Relaxed surfaces of SrHgNa (P4/nmm)

Miller indices refer to the conventional cell with roughly a = 4.5 Å, c = 10.9 Å. A slab's termination, or an adsorbate's site, needn't be the most stable one. Unless it was free, the lattice is the bulk crystal's, which may come from another functional.

A (001) slab (2 Hg, 2 Na and 2 Sr atoms), relaxed in RPBE with the first 4 atoms held:
6
Lattice="4.6211 0 0 0 4.6211 0 0 0 24.6843" pbc="T T F"
Na 1.155 1.155 6.473
Sr 3.466 3.466 8.967
Hg 1.155 1.155 9.871
Hg 3.466 3.466 12.313
Sr 1.155 1.155 13.217
Na 3.466 3.466 15.711

A (001) slab with CO added as an adsorbate (1 C, 4 Hg, 4 Na, 1 O and 4 Sr atoms), relaxed in RPBE with the first 8 atoms held:
14
Lattice="4.6211 4.6211 0 -4.6211 4.6211 0 0 0 24.6843" pbc="T T F"
Na 1.155 1.155 6.473
Na 1.155 5.776 6.473
Sr -1.155 3.466 8.967
Sr 3.466 3.466 8.967
Hg 1.155 1.155 9.871
Hg 1.155 5.776 9.871
Hg -1.155 3.466 12.313
Hg 3.466 3.466 12.313
Sr 1.153 5.779 13.171
Sr 1.15 1.155 13.414
Na -1.161 3.49 15.631
Na 3.452 3.46 15.63
C 1.146 1.158 16.178
O 1.142 1.157 17.36

A (001) slab with CO added as an adsorbate (1 C, 4 Hg, 4 Na, 1 O and 4 Sr atoms), relaxed in RPBE with the first 8 atoms held:
14
Lattice="4.6211 4.6211 0 -4.6211 4.6211 0 0 0 24.6843" pbc="T T F"
Na 1.155 1.155 6.473
Na 1.155 5.776 6.473
Sr -1.155 3.466 8.967
Sr 3.466 3.466 8.967
Hg 1.155 1.155 9.871
Hg 1.155 5.776 9.871
Hg -1.155 3.466 12.313
Hg 3.466 3.466 12.313
Sr -3.462 5.773 13.197
Sr 1.153 5.778 13.194
Na -1.143 3.454 15.731
Na 3.461 3.471 15.703
C -0.322 2.629 18.141
O 0.09 2.216 19.131

A (001) slab with CO added as an adsorbate (1 C, 4 Hg, 4 Na, 1 O and 4 Sr atoms), relaxed in RPBE with the first 8 atoms held:
14
Lattice="4.6211 4.6211 0 -4.6211 4.6211 0 0 0 24.6843" pbc="T T F"
Na 1.155 1.155 6.473
Na 1.155 5.776 6.473
Sr -1.155 3.466 8.967
Sr 3.466 3.466 8.967
Hg 1.155 1.155 9.871
Hg 1.155 5.776 9.871
Hg -1.155 3.466 12.313
Hg 3.466 3.466 12.313
Sr -3.466 5.665 13.258
Sr 1.155 5.859 13.283
C -3.466 3.665 14.934
Na -0.839 3.415 15.681
Na 3.15 3.415 15.681
O 1.155 7.284 15.655

A (001) slab (4 Hg, 4 Na and 4 Sr atoms), relaxed in RPBE with the first 8 atoms held:
12
Lattice="4.6211 4.6211 0 -4.6211 4.6211 0 0 0 24.6843" pbc="T T F"
Na 1.155 1.155 6.473
Na 1.155 5.776 6.473
Sr -1.155 3.466 8.967
Sr 3.466 3.466 8.967
Hg 1.155 1.155 9.871
Hg 1.155 5.776 9.871
Hg -1.155 3.466 12.313
Hg 3.466 3.466 12.313
Sr 1.155 1.155 13.204
Sr 1.156 5.777 13.203
Na -1.154 3.466 15.702
Na -1.155 8.085 15.702
